Relaxed structures: amorphous Si50As20Te30

A learned potential made each cell by melting and quenching, and DFT then relaxed it at 0 K.

A cell of the glass, with its volume free (20 As, 50 Si and 30 Te atoms), relaxed in r2SCAN+rVV10:
100
Lattice="14.1017 0 0 0 14.1017 0 0 0 14.1017" pbc="T T T"
Te 12.424 2.333 0.033
Te 2.061 10.552 0.235
As 2.249 3.517 0.295
Si 12.078 11.25 0.471
Si 13.858 5.859 0.667
As 8.53 9.523 0.661
Si 11.836 4.721 0.859
Te 7.734 5.141 0.914
Si 4.054 6.996 1.426
Si 12.343 9.16 1.423
Si 9.417 13.284 1.396
Si 10.274 8.011 1.501
Te 5.602 11.815 1.508
Te 8.834 1.647 1.838
Si 2.758 8.89 1.986
Si 11.669 12.935 2.016
Si 12.966 0.856 2.076
Si 2.928 4.981 2.065
As 8.103 11.375 2.384
Te 1.372 0.497 2.458
Si 0.843 5.907 2.702
Te 6.046 7.82 2.769
Te 5.537 2.22 3.013
Si 4.651 9.946 2.95
Si 11.328 4.894 3.141
Si 13.411 9.021 3.477
As 9.982 6.844 3.619
Si 10.311 2.787 3.676
As 1.4 7.962 3.731
Si 3.644 3.647 3.846
Si 12.263 1.614 4.152
Si 11.77 12.088 4.203
As 10.185 10.307 4.297
As 13.39 5.23 4.399
Te -0.001 11.222 4.542
As 1.982 1.994 4.615
Si 11.547 8.325 4.731
Si 13.941 3.013 5.008
Si 6.717 1.847 5.24
Te 4.321 10.487 5.415
Te 6.474 13.46 5.374
Te 4.731 5.267 5.503
Si 8.988 2.429 5.57
Si 11.891 13.963 5.628
Te 6.755 9.336 6.069
Si 8.949 10.716 6.308
As 14.093 13.76 6.333
Si 9.951 0.598 6.819
Si 5.97 3.474 6.806
Si 8.341 12.919 6.997
Si 8.238 4.035 7.099
Si 11.892 8.201 7.067
Te 8.008 6.54 7.21
Te 13.843 3.086 7.545
As 2.307 3.439 7.501
Te 0.249 8.547 7.622
Si 10.371 9.793 7.983
Te 11.702 5.896 8.203
Si 13.588 12.472 8.15
As 4.008 0.016 8.413
Te 11.201 12.024 8.916
Te 10.776 1.582 9.03
Si 5.288 3.378 9.051
Te 2.28 5.551 9.11
Si 3.331 2.134 9.232
Si 8.764 3.081 9.175
Si 9.569 6.796 9.184
Si 0.303 10.537 9.158
Te 7.439 12.201 9.307
Te 5.637 7.808 9.687
Te 2.777 10.616 9.686
Si 4.672 5.471 9.845
Si 5.882 14.087 9.91
As 9.339 9.037 10.001
Si 2.552 13.106 10.021
Te 0.219 14.099 9.956
Si 6.887 2.098 10.132
Te 9.292 4.908 10.995
Te 13.655 4.215 11.33
Si 13.427 10.272 11.313
As 2.364 2.012 11.421
Si 11.136 9.524 11.584
As 2.202 7.079 11.975
Te 12.016 7.144 11.951
As 4.983 4.964 12.185
As 5.342 13.454 12.19
As 2.93 13.811 12.226
As 7.625 2.136 12.394
Te 6.11 8.479 12.379
Si 7.258 4.438 12.7
Si 0.895 8.987 12.711
Te 13.391 12.42 12.691
Si 3.982 2.913 12.902
Si 1.089 5.127 13.024
Te 9.17 13.028 12.952
Si 4.229 7.026 13.206
Si 10.131 10.715 13.404
As 5.696 1.333 13.633
As 10.121 6.185 13.936
Si 13.4 7.918 13.944

A cell of the glass, with its volume free (20 As, 50 Si and 30 Te atoms), relaxed in r2SCAN+rVV10:
100
Lattice="14.2407 0 0 0 14.2407 0 0 0 14.2407" pbc="T T T"
Te 7.111 0.85 0.297
Si 5.19 10.419 0.28
Te 8.941 6.218 0.384
Si 3.496 3.033 0.578
Si 3.117 7.359 0.764
As 0.077 3.213 1.005
Te 0.912 13.555 1.365
Si 4.999 6.112 1.491
Si 1.804 1.656 1.595
Te 11.327 0.004 2.233
Te 11.998 9.966 2.231
As 4.576 3.958 2.484
Si 5.056 9.753 2.519
As 0.667 5.001 2.654
Si 8.592 7.208 2.697
Te 2.646 8.92 2.707
As 8.564 11.174 2.726
Si 6.248 7.691 2.849
Te 11.066 4.299 3.072
As 5.121 13.644 3.097
Si 9.797 9.18 3.212
Si 10.736 11.994 3.182
Te 7.263 0.71 3.948
Si 2.064 1.825 3.885
Te 1.714 12.509 3.892
As 2.584 4.184 4.009
Si 5.298 11.459 4.161
Si 13.211 4.833 4.354
Si 9.511 5.768 4.469
Si 3.419 0.055 4.598
Si 12.3 0.277 4.587
Si 7.492 11.377 4.841
Si 0.12 1.345 5.138
Te 13.201 7.18 5.28
Te 5.926 7.622 5.396
Si 11.274 12.436 5.412
Si 9.96 8.954 5.542
As 10.571 1.651 5.633
Si 7.685 13.465 5.902
Si 7.744 9.394 6.023
Si 13.739 3.378 6.103
Te 7.533 5.175 6.067
Si 10.83 6.871 6.097
Te 3.925 10.876 6.271
Te 2.689 6.038 6.54
Si 9.859 13.844 6.624
Te 4.671 2.719 6.667
As 11.391 10.41 6.755
Si 4.024 0.27 6.879
As 0.352 14.007 6.928
Si 11.97 2.488 7.355
Si 1.019 4.388 7.605
Si 6.078 13.614 7.581
Te 8.362 2.855 7.751
Si 5.726 11.395 8.073
Si 2.121 0.579 8.258
As 7.491 9.802 8.32
Si 11.06 6.294 8.436
Si 9.689 10.939 8.442
Si 13.142 0.839 8.482
Te 2.683 8.038 8.549
Si 6.031 2.589 8.807
As 9.789 13.261 8.943
Si 11.46 4.039 9.026
As 2.095 2.801 9.12
As 12.974 7.532 9.233
Si 0.121 5.615 9.413
Te 13.431 11.162 9.389
As 6.892 0.479 9.519
Si 12.093 13.307 9.61
Si 9.307 4.028 9.848
Te 8.968 6.515 9.871
Si 0.018 2.14 10.085
Te 5.415 4.576 10.256
Te 4.597 11.359 10.319
Te 1.769 13.321 10.299
As 2.231 6.236 10.365
Te 9.907 9.843 10.718
As 13.084 4.095 10.763
Si 5.474 13.641 11.074
Si 12.319 10.193 11.418
Si 13.231 7.998 11.626
Te 3.777 1.113 11.841
As 0.287 0.622 11.906
Si 1.307 7.76 11.9
As 12.159 14.1 11.859
Te 8.806 2.827 11.989
Te 5.761 7.57 12.039
As 2.218 9.828 12.265
Si 6.571 3.976 12.445
Si 6.219 13.105 13.232
Te 12.331 11.917 13.294
Si 3.957 8.806 13.366
Si 5.31 2.301 13.481
As 1.663 4.037 13.497
Te 7.461 10.939 13.503
Si 6.515 5.936 13.828
Si 1.284 6.412 13.825
Te 12.947 6.803 13.937
Te 3.912 12.546 14.075

A cell of the glass, with its volume free (20 As, 50 Si and 30 Te atoms), relaxed in r2SCAN+rVV10:
100
Lattice="14.1206 0 0 0 14.1206 0 0 0 14.1206" pbc="T T T"
As 0.922 1.899 0.11
As 0.076 4.23 0.149
As 13.021 0.389 0.445
Si 6.932 11.721 0.728
Te 13.215 8.073 0.925
Si 7.311 9.412 0.905
Si 4.209 3.157 1.001
Si 4.719 12.474 0.954
As 11.938 3.945 1.151
Te 2.801 6.915 1.177
As 4.936 0.767 1.328
Si 9.607 9.169 1.396
Te 9.293 6.646 1.474
Te 6.248 4.539 1.646
Si 9.747 13.934 1.702
Te 13.887 12.459 1.842
Si 1.356 4.978 2.019
Si 11.748 6.225 1.961
Te 8.826 2.141 2.171
Si 4.803 6.404 2.637
As 7.961 12.663 2.724
Si 6.874 0.696 2.767
Te 11.995 0.329 2.906
As 2.914 3.488 3.026
Te 5.984 8.658 2.969
Te 3.899 11.928 3.298
Si 3.877 0.318 3.42
Te 10.4 10.444 3.402
Te 1.585 1.299 3.6
As 0.077 5.975 3.755
Te 2.243 8.992 4.428
As 11.96 8.683 4.681
As 4.251 5.42 4.792
Te 5.677 1.307 4.911
Te 13.296 3.822 4.938
Si 2.077 6.558 5.087
Si 0.012 9.503 5.455
Te 14.054 11.997 5.475
Te 9.813 6.241 5.78
Te 6.256 6.718 6.044
Te 10.245 13.455 6.148
Te 8.747 2.71 6.695
As 10.82 9.623 6.662
Si 11.96 11.723 6.871
Si 7.973 5.096 7.08
As 2.386 2.14 7.219
Si 13.421 4.961 7.197
Si 1.183 6.38 7.239
As 0.008 1.393 7.366
Si 0.193 8.487 7.589
Si 11.441 6.15 7.715
Te 5.752 10.852 7.778
Te 2.863 13.666 7.83
Si 12.065 8.345 8.21
Si 9.144 13.434 8.449
As 5.796 1.001 8.539
Si 13.42 3.185 8.705
Te 3.203 5.837 8.683
Si 8.096 1.44 8.815
Si 12.877 12.322 8.94
Si 0.542 13.801 8.918
Te 1.687 9.708 9.208
Si 7.507 11.84 9.198
Si 2.729 3.415 9.265
Te 7.698 7.774 9.407
As 11.232 2.762 9.478
As 8.078 5.166 9.466
Si 10.488 5.06 9.571
Si 10.948 13.211 9.94
As 4.031 12.217 10.09
Si 6.076 13.416 10.147
Si 11.782 9.236 10.314
Si 13.703 10.565 10.305
Te 4.872 2.69 10.395
Si 0.724 3.594 10.49
Si 10.572 11.14 10.894
Te 14.038 6.043 10.971
Si 8.529 1.563 11.229
Si 8.313 10.814 11.2
Si 0.819 13.881 11.275
Si 11.515 5.801 11.573
Si 11.933 2.281 11.748
Si 8.439 8.493 11.708
Si 10.526 0.473 11.801
As 3.105 13.914 11.91
Si 0.097 1.887 11.981
Si 10.756 7.974 12.003
Te 4.781 10.277 11.964
As 6.764 0.258 12.237
Si 13.865 11.904 12.214
Te 8.541 3.709 12.661
Si 8.024 12.437 12.912
Te 3.254 3.865 13.013
Si 11.065 4.027 13.032
Si 11.642 11.438 12.992
Si 3.395 11.976 13.214
As 7.074 7.66 13.453
Si 10.162 13.17 13.621
Si 11.294 9.251 13.878
Te 1.273 10.785 13.959

A cell of the glass, with its volume free (20 As, 50 Si and 30 Te atoms), relaxed in r2SCAN+rVV10:
100
Lattice="13.9663 0 0 0 13.9663 0 0 0 13.9663" pbc="T T T"
Si 9.859 2.689 0.413
Si 12.744 4.689 0.48
Si 3.722 6.699 0.469
Te 8.754 0.421 0.644
Si 10.691 5.871 0.785
Te 12.412 9.716 0.787
As 2.669 4.576 0.913
Si 6.951 8.586 0.912
Si 6.668 4.858 1.105
Si 0.685 5.875 1.321
Te 12.155 2.487 1.546
Te 5.439 10.531 1.529
Te 1.804 1.095 1.621
As 5.544 2.753 1.649
Si 8.926 4.429 1.675
Si 10.972 7.922 1.842
Si 5.649 6.87 1.874
Si 8.9 8.935 2.239
Te 13.592 13.38 2.325
Si 7.454 1.45 2.557
As 9.101 11.296 2.573
Te 2.18 10.182 3.01
Te 0.386 6.801 3.643
As 4.357 13.378 3.611
As 8.865 3.005 3.675
Si 3.146 1.436 3.833
Si 4.77 3.212 3.903
As 8.465 7.34 3.903
Te 11.624 6.575 3.982
Si 5.687 9.949 4.035
Si 0.516 11.747 4.004
Si 6.136 7.647 4.077
Si 6.644 13.787 4.193
Si 7.479 11.513 4.347
As 3.718 5.309 4.506
Si 10.531 11.634 4.493
Te 11.022 0.165 4.707
Te 12.597 10.247 4.791
Si 6.907 3.162 5.084
Si 3.59 10.324 5.11
Te 1.266 1.412 5.528
Si 1.532 12.898 5.775
Si 5.521 6.208 5.863
As 3.869 12.557 5.915
Si 7.088 1.073 6.157
As 7.621 5.119 6.177
Te 9.057 8.531 6.153
As 8.993 11.174 6.232
Si 2.315 5.039 6.423
Te 13.792 4.544 6.553
Te 9.425 0.673 6.993
Si 2.83 9.342 7.185
Te 13.057 8.172 7.629
Si 2.622 7.022 7.684
As 2.892 3.237 7.93
Si 0.686 12.34 7.886
As 5.552 1.091 8.013
Si 4.809 6.53 8.088
Si 0.874 10.013 8.311
As 4.373 10.748 8.285
Te 12.417 13.394 8.289
Te 10.617 4.396 8.368
Si 8.049 4.623 8.478
Si 0.89 4.224 8.875
As 6.169 8.184 9.037
Te 7.493 11.583 9.21
Si 6.5 2.945 9.268
As 4.537 4.458 9.317
Si 11.653 6.667 9.295
Te 2.284 13.737 9.252
Te 9.68 8.242 9.378
As 1.414 6.476 9.688
Si 7.805 6.603 9.709
Si 6.163 13.638 10
As 13.362 2.935 10.299
Si 3.95 10.421 10.573
Te 1.476 9.865 10.799
Te 11.744 10.483 10.756
Si 12.286 12.979 10.776
Si 0.996 1.227 10.865
Si 3.159 5.585 11.025
Si 9.32 11.61 10.957
Te 10.043 0.035 11.181
Si 5.406 8.665 11.28
Te 6.862 1.676 11.414
As 12.458 6.609 11.555
Te 4.683 12.564 11.797
Te 10.092 3.416 11.973
Si 8.141 6.652 11.991
Te 2.978 2.066 12.139
Si 13.543 4.484 12.18
Si 4.738 6.672 12.342
Si 10.303 5.945 12.478
Te 13.914 13.615 12.529
Si 1.949 4.344 12.59
Si 7.363 8.818 12.588
As 6.516 5.035 12.655
Si 10.667 9.218 12.879
As 8.709 10.734 13.028
Te 1.527 7.898 13.93

A cell of the glass, with its volume free (20 As, 50 Si and 30 Te atoms), relaxed in r2SCAN+rVV10:
100
Lattice="14.1865 0 0 0 14.1865 0 0 0 14.1865" pbc="T T T"
Si 7.574 2.797 0.058
Te 6.49 10.104 0.12
Si 5.649 4.101 0.313
Si 12.191 9.098 0.319
Si 12.156 6.726 0.361
Si 8.821 11.322 0.607
Te 9.863 3.585 0.824
Te 3.417 8.101 0.84
Te 11.604 12.906 1.018
Si 7.506 0.719 1.132
As 1.92 2.99 1.079
Si 7.342 8.033 1.301
Si 1.499 6.753 1.814
Te 5.05 0.734 1.86
Si 1.051 11.008 1.891
Si 5.341 7.264 2.273
Si 13.193 9.86 2.302
Si 4.842 4.986 2.35
Te 1.271 13.553 2.506
As 2.48 4.731 2.765
Te 12.084 6.064 2.816
Si 8.571 10.799 2.894
As 8.996 8.461 2.963
As 8.632 1.296 3.184
Si 13.958 7.771 3.171
As 2.989 10.389 3.189
Si 12.156 11.802 3.17
Te 12.424 1.432 3.762
Si 6.37 1.65 3.808
Si 3.394 12.731 4.006
Te 6.616 11.753 4.072
Si 13.546 13.403 4.195
As 5.34 8.526 4.317
Si 10.123 11.836 4.26
Te 5.913 4.04 4.446
Si 9.183 13.895 4.905
Te 7.686 7.568 5.048
Si 2.15 9.052 5.035
Te 14.019 4.323 5.241
As 3.555 7.09 5.405
As 14.029 8.538 5.39
Te 5.556 0.476 5.897
Te 10.887 1.242 6.04
Te 10.293 10.487 6.348
Si 2.56 12.859 6.257
Te 2.139 3.25 6.421
Si 13.902 6.457 6.599
Te 0.071 13.365 6.632
Si 2.506 10.599 6.715
Si 7.675 13.488 6.705
Te 11.434 6.635 7.234
Te 5.04 10.127 7.195
Si 8.075 11.222 7.253
As 4.491 7.485 7.664
Si 3.703 13.397 8.355
Si 1.079 3.799 8.636
Si 0.896 6.125 8.614
Te 13.183 10.104 8.623
Si 1.508 9.897 8.686
As 7.69 0.561 8.778
Te 4.629 3.114 8.786
Te 12.873 3.031 8.935
Si 2.498 7.785 8.959
Si 5.337 0.725 9.25
Te 7.972 7.413 9.159
Si 12.08 7.84 9.355
As 8.905 11.017 9.532
As 4.763 11.497 9.462
As 1.661 13.45 9.594
Si 2.527 2.977 10.258
Si 13.701 6.539 10.429
Si 10.094 7.357 10.55
As 2.489 11.214 10.459
Si 8.187 13.1 10.466
As 7.346 9.476 10.732
Si 12.623 4.497 10.977
As 10.3 5.05 11.233
Si 2.054 0.911 11.255
Te 3.091 8.03 11.413
Si 5.608 0.652 11.616
Te 11.858 11.068 11.64
Te 7.207 2.602 11.715
As 2.861 4.488 12.021
Si 0.629 7.76 12.109
As 6.481 12.693 12.091
Te 9.93 14.066 12.093
Si 9.047 8.616 12.221
Te 13.963 0.803 12.373
Te 6.089 5.969 12.761
Si 13.702 9.726 12.811
As 3.672 0.675 12.99
As 13.126 3.196 12.964
Si 0.973 4.225 13.452
Si 10.345 10.122 13.49
Si 10.24 5.628 13.557
Si 8.261 6.938 13.644
Te 1.439 11.217 13.607
Si 3.722 2.975 13.666
Si 8.16 13.287 13.734
Si 0.275 6.372 14.011

A cell of the glass, with its volume free (20 As, 50 Si and 30 Te atoms), relaxed in r2SCAN+rVV10:
100
Lattice="13.9576 0 0 0 13.9576 0 0 0 13.9576" pbc="T T T"
Si 1.338 4.249 0.232
Te 4.627 6.162 0.219
Si 12.043 5.758 0.331
As 3.425 9.829 0.337
Te 12.371 1.367 0.45
Si 8.298 1.186 0.646
Si 10.138 4.418 0.65
Te 0.312 11.875 0.8
Si 4.694 11.76 0.866
Si 8.344 12.774 0.925
Si 0.236 7.367 1.343
Te 3.198 2.994 1.416
Te 11.775 8.063 1.406
Si 1.791 13.791 1.524
As 13.772 5.083 1.811
As 7.001 8.895 1.853
Si 6.735 11.298 1.915
Te 10.517 12.548 2.247
As 3.772 13.154 2.573
Si 3.396 9.369 2.65
As 8.277 1.921 2.899
Si 9.796 3.89 3.001
Te 6.187 4.6 3.036
Si 1.72 7.874 3.066
Te 1.079 1.654 3.288
As 2.687 5.702 3.3
Te 0.131 11.161 3.459
Si 5.361 8.605 3.646
Si 10.063 0.61 3.734
Si 2.685 11.313 3.665
As 11.533 2.649 4.217
Si 4.788 6.364 4.21
Te 6.938 12.079 4.303
Si 8.263 4.993 4.407
Te 8.268 7.536 4.699
Te 11.441 6.041 4.983
Si 1.34 5.703 5.235
Si 13.26 4.453 5.26
Te 0.696 8.161 5.344
Si 5.497 10.297 5.347
Te 13.597 0.36 5.411
Te 10.806 9.951 5.608
As 9.272 0.183 5.939
As 3.293 11.163 5.974
Te 3.861 13.759 6.183
Si 10.356 2.339 6.334
Te 8.259 3.748 6.622
Te 5.022 5.82 6.697
Si 1.617 0.76 6.922
Si 10.074 12.057 6.853
Si 2.634 5.165 7.087
As 7.901 7.721 7.273
Si 6.697 9.867 7.34
As 13.594 3.839 7.489
Si 1.848 3.001 7.688
Si 10.04 8.682 7.72
Te 0.193 11.238 7.852
Si 11.888 2.385 8.139
Si 8.15 11.573 8.172
Te 11.678 6.888 8.439
Si 11.829 12.113 8.371
Si 1.146 13.404 8.817
Te 4.742 9.517 8.891
Te 1.809 6.586 9.043
Si 11.86 0.301 9.137
Te 6.233 1.563 9.094
Si 9.25 9.984 9.5
As 3.384 12.991 9.489
Si 7.626 13.412 9.651
Si 2.205 2.909 10.008
As 11.858 3.569 10.245
Si 3.945 1.245 10.299
Te 5.454 4.788 10.273
Si 9.818 0.323 10.397
Si 11.055 11.118 10.37
As 13.67 0.021 10.636
Si 3.015 5.041 10.665
Si 0.022 2.366 10.866
Si 11.642 7.403 10.976
Si 8.327 8.518 11.106
As 9.719 2.606 11.176
As 9.418 6.392 11.151
Te 5.673 8.069 11.239
As 6.756 11.872 11.316
Te 12.707 9.627 11.505
Te 2.728 11.851 11.768
As 10.676 12.778 12.024
As 13.167 5.948 12.142
Si 4.477 0.943 12.563
Si 4.952 12.659 12.685
Si 8.636 11.896 12.762
Si 2.446 5.85 12.867
As 0.885 7.651 12.969
Si 0.398 2.408 13.132
Te 6.452 2.418 13.272
Te 9.021 9.477 13.313
Si 10.171 2.31 13.512
Te 8.342 5.904 13.613
Si 2.394 1.201 13.703
Si 5.41 8.588 13.948
